Relaxed structures from a DFT study of the reaction Ge2H6(g) → Ge2H5* + H* (dissociative adsorption) at the two atoms of one dimer (bare Ge and bare Ge) on clean Ge(001)-2×1

They can include metastable forms and reference structures, such as a clean host or a free molecule. Learned potentials proposed many of the starting structures, and made any amorphous part.

A slab (Ge114H38), relaxed in r2SCAN+rVV10 with the first 64 atoms held:
152
Lattice="16.001 0 0 0 16.001 0 0 0 27.5" pbc="T T F"
H 2 0.829 6
H 6 0.829 6
H 10.001 0.829 6
H 14.001 0.829 6
H 2 3.171 6
H 6 3.171 6
H 10.001 3.171 6
H 14.001 3.171 6
H 2 4.829 6
H 6 4.829 6
H 10.001 4.829 6
H 14.001 4.829 6
H 2 7.171 6
H 6 7.171 6
H 10.001 7.171 6
H 14.001 7.171 6
H 2 8.83 6
H 6 8.83 6
H 10.001 8.83 6
H 14.001 8.83 6
H 2 11.172 6
H 6 11.172 6
H 10.001 11.172 6
H 14.001 11.172 6
H 2 12.83 6
H 6 12.83 6
H 10.001 12.83 6
H 14.001 12.83 6
H 2 15.172 6
H 6 15.172 6
H 10.001 15.172 6
H 14.001 15.172 6
Ge 2 2 7
Ge 6 2 7
Ge 10.001 2 7
Ge 14.001 2 7
Ge 2 6 7
Ge 6 6 7
Ge 10.001 6 7
Ge 14.001 6 7
Ge 2 10.001 7
Ge 6 10.001 7
Ge 10.001 10.001 7
Ge 14.001 10.001 7
Ge 2 14.001 7
Ge 6 14.001 7
Ge 10.001 14.001 7
Ge 14.001 14.001 7
Ge 0 2 8.414
Ge 4 2 8.414
Ge 8.001 2 8.414
Ge 12.001 2 8.414
Ge 0 6 8.414
Ge 4 6 8.414
Ge 8.001 6 8.414
Ge 12.001 6 8.414
Ge 0 10.001 8.414
Ge 4 10.001 8.414
Ge 8.001 10.001 8.414
Ge 12.001 10.001 8.414
Ge 0 14.001 8.414
Ge 4 14.001 8.414
Ge 8.001 14.001 8.414
Ge 12.001 14.001 8.414
Ge 4.067 0 9.824
Ge 7.989 0 9.825
Ge 12.064 0 9.824
Ge 15.988 0 9.826
Ge 4.015 4 9.826
Ge 7.94 4.001 9.825
Ge 12.015 3.997 9.821
Ge 15.937 4 9.824
Ge 4.064 8 9.823
Ge 7.988 8.001 9.824
Ge 12.061 8.001 9.822
Ge 15.984 8 9.822
Ge 4.014 12.001 9.825
Ge 7.939 12.001 9.825
Ge 12.013 12.003 9.821
Ge 15.934 12.002 9.822
Ge 2.035 -0.001 11.144
Ge 10.033 0 11.147
Ge 1.968 4 11.144
Ge 9.975 3.997 11.143
Ge 2.03 7.997 11.138
Ge 10.032 8.001 11.144
Ge 1.965 12.001 11.14
Ge 9.973 12 11.145
Ge 6.033 0.001 11.332
Ge 14.03 0.001 11.33
Ge 5.972 4.004 11.333
Ge 13.968 4 11.327
Ge 6.031 8.001 11.329
Ge 14.027 8 11.326
Ge 5.971 12 11.332
Ge 13.967 12.003 11.326
Ge 1.999 2 12.535
Ge 9.999 2 12.538
Ge 1.996 6.001 12.533
Ge 9.995 5.995 12.521
Ge 1.987 9.997 12.523
Ge 9.99 10.004 12.529
Ge 1.999 13.998 12.533
Ge 10.001 14 12.535
Ge 6.002 2.002 12.792
Ge 13.995 2.002 12.791
Ge 6.003 6.005 12.796
Ge 13.985 6 12.786
Ge 6 9.999 12.793
Ge 13.984 10.003 12.782
Ge 6.003 14 12.793
Ge 13.997 14.002 12.79
Ge 3.914 1.874 14.128
Ge 11.91 1.875 14.134
Ge 0.083 2.129 14.127
Ge 8.086 2.134 14.136
Ge 0.074 5.865 14.119
Ge 8.11 5.874 14.1
Ge 3.911 6.132 14.129
Ge 11.9 6.143 14.125
Ge 3.899 9.873 14.109
Ge 11.902 9.862 14.125
Ge 0.071 10.137 14.116
Ge 8.1 10.127 14.11
Ge 0.084 13.872 14.126
Ge 8.089 13.872 14.133
Ge 3.914 14.132 14.129
Ge 11.912 14.134 14.131
Ge 0.984 0.001 14.914
Ge 8.987 0.003 14.921
Ge 3.011 4.002 14.915
Ge 11.007 4.01 14.907
Ge 0.954 8.003 14.898
Ge 3.009 12.003 14.91
Ge 11.016 11.999 14.9
Ge 8.942 8 15.023
Ge 3.375 0.002 15.74
Ge 11.379 0.003 15.745
Ge 0.619 4.002 15.739
Ge 8.621 4.019 15.732
Ge 3.337 8.01 15.718
Ge 0.618 11.998 15.738
Ge 8.635 11.989 15.726
Ge 11.403 8.004 15.772
H 6.15 6.851 16.702
H 5.593 10.625 16.652
H 8.298 8.079 16.817
Ge 6.93 7.809 17.591
Ge 5.901 9.949 17.981
H 4.612 9.717 18.759
H 6.863 10.801 18.794
H 7.399 7.099 18.858

A slab (Ge114H38), relaxed in r2SCAN+rVV10 with the first 64 atoms held:
152
Lattice="16.001 0 0 0 16.001 0 0 0 27.5" pbc="T T F"
H 2 0.829 6
H 6 0.829 6
H 10.001 0.829 6
H 14.001 0.829 6
H 2 3.171 6
H 6 3.171 6
H 10.001 3.171 6
H 14.001 3.171 6
H 2 4.829 6
H 6 4.829 6
H 10.001 4.829 6
H 14.001 4.829 6
H 2 7.171 6
H 6 7.171 6
H 10.001 7.171 6
H 14.001 7.171 6
H 2 8.83 6
H 6 8.83 6
H 10.001 8.83 6
H 14.001 8.83 6
H 2 11.172 6
H 6 11.172 6
H 10.001 11.172 6
H 14.001 11.172 6
H 2 12.83 6
H 6 12.83 6
H 10.001 12.83 6
H 14.001 12.83 6
H 2 15.172 6
H 6 15.172 6
H 10.001 15.172 6
H 14.001 15.172 6
Ge 2 2 7
Ge 6 2 7
Ge 10.001 2 7
Ge 14.001 2 7
Ge 2 6 7
Ge 6 6 7
Ge 10.001 6 7
Ge 14.001 6 7
Ge 2 10.001 7
Ge 6 10.001 7
Ge 10.001 10.001 7
Ge 14.001 10.001 7
Ge 2 14.001 7
Ge 6 14.001 7
Ge 10.001 14.001 7
Ge 14.001 14.001 7
Ge 0 2 8.414
Ge 4 2 8.414
Ge 8.001 2 8.414
Ge 12.001 2 8.414
Ge 0 6 8.414
Ge 4 6 8.414
Ge 8.001 6 8.414
Ge 12.001 6 8.414
Ge 0 10.001 8.414
Ge 4 10.001 8.414
Ge 8.001 10.001 8.414
Ge 12.001 10.001 8.414
Ge 0 14.001 8.414
Ge 4 14.001 8.414
Ge 8.001 14.001 8.414
Ge 12.001 14.001 8.414
Ge 4.065 0 9.825
Ge 7.989 0 9.825
Ge 12.063 0 9.824
Ge 15.988 0 9.825
Ge 4.013 3.999 9.824
Ge 7.942 4 9.824
Ge 12.018 3.997 9.822
Ge 15.936 4 9.824
Ge 4.062 8.001 9.823
Ge 7.988 8.001 9.823
Ge 12.061 8.001 9.823
Ge 15.983 8.002 9.822
Ge 4.013 12.001 9.825
Ge 7.941 12 9.825
Ge 12.014 12.001 9.824
Ge 15.935 12 9.825
Ge 2.033 0.004 11.146
Ge 1.967 4 11.142
Ge 9.978 3.992 11.142
Ge 2.027 8.006 11.138
Ge 10.032 7.998 11.144
Ge 1.966 12.003 11.145
Ge 9.973 11.994 11.148
Ge 10.032 15.998 11.148
Ge 6.033 0.001 11.331
Ge 14.031 -0.001 11.33
Ge 5.971 4.001 11.326
Ge 13.97 4.003 11.332
Ge 6.03 8.001 11.326
Ge 14.028 8.002 11.328
Ge 5.971 12.003 11.328
Ge 13.967 11.998 11.334
Ge 2.002 2.004 12.538
Ge 10.001 1.996 12.54
Ge 1.992 6.006 12.521
Ge 10 5.99 12.518
Ge 1.995 10.001 12.534
Ge 9.991 9.996 12.536
Ge 1.999 14.003 12.533
Ge 10 13.996 12.534
Ge 6.002 2.004 12.791
Ge 14.001 1.999 12.79
Ge 6 6 12.784
Ge 13.991 6.006 12.793
Ge 5.999 10.003 12.786
Ge 13.985 9.997 12.796
Ge 6.001 14.002 12.792
Ge 13.996 14.001 12.794
Ge 3.917 1.877 14.133
Ge 11.917 1.869 14.132
Ge 0.086 2.13 14.13
Ge 8.084 2.134 14.137
Ge 0.086 5.875 14.123
Ge 8.106 5.874 14.083
Ge 3.904 6.133 14.105
Ge 11.9 6.147 14.128
Ge 3.913 9.878 14.122
Ge 11.896 9.857 14.14
Ge 0.08 10.129 14.128
Ge 8.09 10.135 14.11
Ge 0.086 13.873 14.128
Ge 8.089 13.873 14.129
Ge 3.913 14.133 14.128
Ge 11.908 14.128 14.133
Ge 0.986 0.001 14.916
Ge 8.986 0.004 14.919
Ge 3.014 4.007 14.912
Ge 11.024 4.006 14.896
Ge 0.985 8.002 14.918
Ge 3.012 12.005 14.913
Ge 11.004 11.995 14.909
Ge 8.913 7.999 15.013
Ge 3.378 0.003 15.741
Ge 11.377 0 15.744
Ge 0.624 4.006 15.738
Ge 8.642 4.024 15.715
Ge 3.386 7.999 15.726
Ge 0.622 12.001 15.738
Ge 8.616 11.994 15.733
Ge 11.368 7.996 15.781
H 5.656 5.312 16.491
H 7.861 7.963 16.622
Ge 5.969 5.63 17.947
Ge 7.646 7.356 18.075
H 9.023 6.869 18.503
H 6.514 4.389 18.641
H 4.705 6.118 18.645
H 7.242 8.577 18.893

A slab (Ge114H38), relaxed in r2SCAN+rVV10 with the first 64 atoms held:
152
Lattice="16.001 0 0 0 16.001 0 0 0 27.5" pbc="T T F"
H 2 0.829 6
H 6 0.829 6
H 10.001 0.829 6
H 14.001 0.829 6
H 2 3.171 6
H 6 3.171 6
H 10.001 3.171 6
H 14.001 3.171 6
H 2 4.829 6
H 6 4.829 6
H 10.001 4.829 6
H 14.001 4.829 6
H 2 7.171 6
H 6 7.171 6
H 10.001 7.171 6
H 14.001 7.171 6
H 2 8.83 6
H 6 8.83 6
H 10.001 8.83 6
H 14.001 8.83 6
H 2 11.172 6
H 6 11.172 6
H 10.001 11.172 6
H 14.001 11.172 6
H 2 12.83 6
H 6 12.83 6
H 10.001 12.83 6
H 14.001 12.83 6
H 2 15.172 6
H 6 15.172 6
H 10.001 15.172 6
H 14.001 15.172 6
Ge 2 2 7
Ge 6 2 7
Ge 10.001 2 7
Ge 14.001 2 7
Ge 2 6 7
Ge 6 6 7
Ge 10.001 6 7
Ge 14.001 6 7
Ge 2 10.001 7
Ge 6 10.001 7
Ge 10.001 10.001 7
Ge 14.001 10.001 7
Ge 2 14.001 7
Ge 6 14.001 7
Ge 10.001 14.001 7
Ge 14.001 14.001 7
Ge 0 2 8.414
Ge 4 2 8.414
Ge 8.001 2 8.414
Ge 12.001 2 8.414
Ge 0 6 8.414
Ge 4 6 8.414
Ge 8.001 6 8.414
Ge 12.001 6 8.414
Ge 0 10.001 8.414
Ge 4 10.001 8.414
Ge 8.001 10.001 8.414
Ge 12.001 10.001 8.414
Ge 0 14.001 8.414
Ge 4 14.001 8.414
Ge 8.001 14.001 8.414
Ge 12.001 14.001 8.414
Ge 4.062 0 9.823
Ge 7.988 0.001 9.824
Ge 12.063 0 9.823
Ge 15.986 0 9.825
Ge 4.012 4 9.824
Ge 7.94 4 9.825
Ge 12.015 3.998 9.822
Ge 15.936 4 9.824
Ge 4.063 8 9.823
Ge 7.989 8.001 9.824
Ge 12.062 8 9.823
Ge 15.986 8.001 9.826
Ge 4.014 12 9.825
Ge 7.942 12 9.826
Ge 12.018 12.003 9.821
Ge 15.937 12 9.825
Ge 2.031 0.001 11.143
Ge 10.032 0.003 11.145
Ge 1.967 4 11.145
Ge 9.974 3.999 11.144
Ge 2.032 8.002 11.144
Ge 10.033 8.003 11.145
Ge 1.968 11.999 11.146
Ge 9.978 12.002 11.142
Ge 6.03 0.002 11.327
Ge 14.029 0 11.331
Ge 5.97 4 11.328
Ge 13.969 4.001 11.33
Ge 6.03 8.001 11.327
Ge 14.028 8.001 11.33
Ge 5.972 11.999 11.329
Ge 13.969 11.999 11.331
Ge 1.998 2 12.535
Ge 9.999 2 12.538
Ge 1.997 6.001 12.533
Ge 9.995 5.998 12.524
Ge 2 9.999 12.539
Ge 9.997 10.009 12.527
Ge 1.998 14.001 12.531
Ge 10.003 14.002 12.53
Ge 5.999 2.001 12.789
Ge 13.996 2 12.791
Ge 5.997 6 12.788
Ge 13.99 6.001 12.791
Ge 6.001 9.999 12.79
Ge 13.988 9.999 12.794
Ge 5.996 14.003 12.785
Ge 13.997 14 12.792
Ge 3.912 1.872 14.128
Ge 11.911 1.872 14.134
Ge 0.083 2.127 14.128
Ge 8.083 2.132 14.131
Ge 0.081 5.87 14.125
Ge 8.097 5.864 14.097
Ge 3.911 6.128 14.127
Ge 11.9 6.135 14.126
Ge 3.917 9.872 14.132
Ge 11.9 9.86 14.137
Ge 0.081 10.127 14.127
Ge 8.104 10.124 14.097
Ge 0.086 13.87 14.127
Ge 8.084 13.878 14.115
Ge 3.911 14.131 14.126
Ge 11.909 14.128 14.131
Ge 0.984 -0.001 14.915
Ge 8.985 0.002 14.917
Ge 3.011 4 14.915
Ge 11.005 4.004 14.907
Ge 0.979 7.998 14.918
Ge 3.014 12.001 14.914
Ge 11.01 11.996 14.91
Ge 8.93 7.992 15.011
Ge 3.375 0 15.739
Ge 11.375 -0.001 15.743
Ge 0.621 4 15.738
Ge 8.619 4.013 15.729
Ge 3.373 7.998 15.74
Ge 0.625 11.999 15.737
Ge 8.615 12.002 15.708
Ge 11.384 7.991 15.769
H 8.108 7.828 16.725
H 6.378 9.553 17.085
Ge 7.417 8.735 17.838
H 10.301 10.226 17.945
H 6.736 7.694 18.721
Ge 9.168 9.973 18.927
H 8.594 11.288 19.43
H 9.674 9.137 20.097
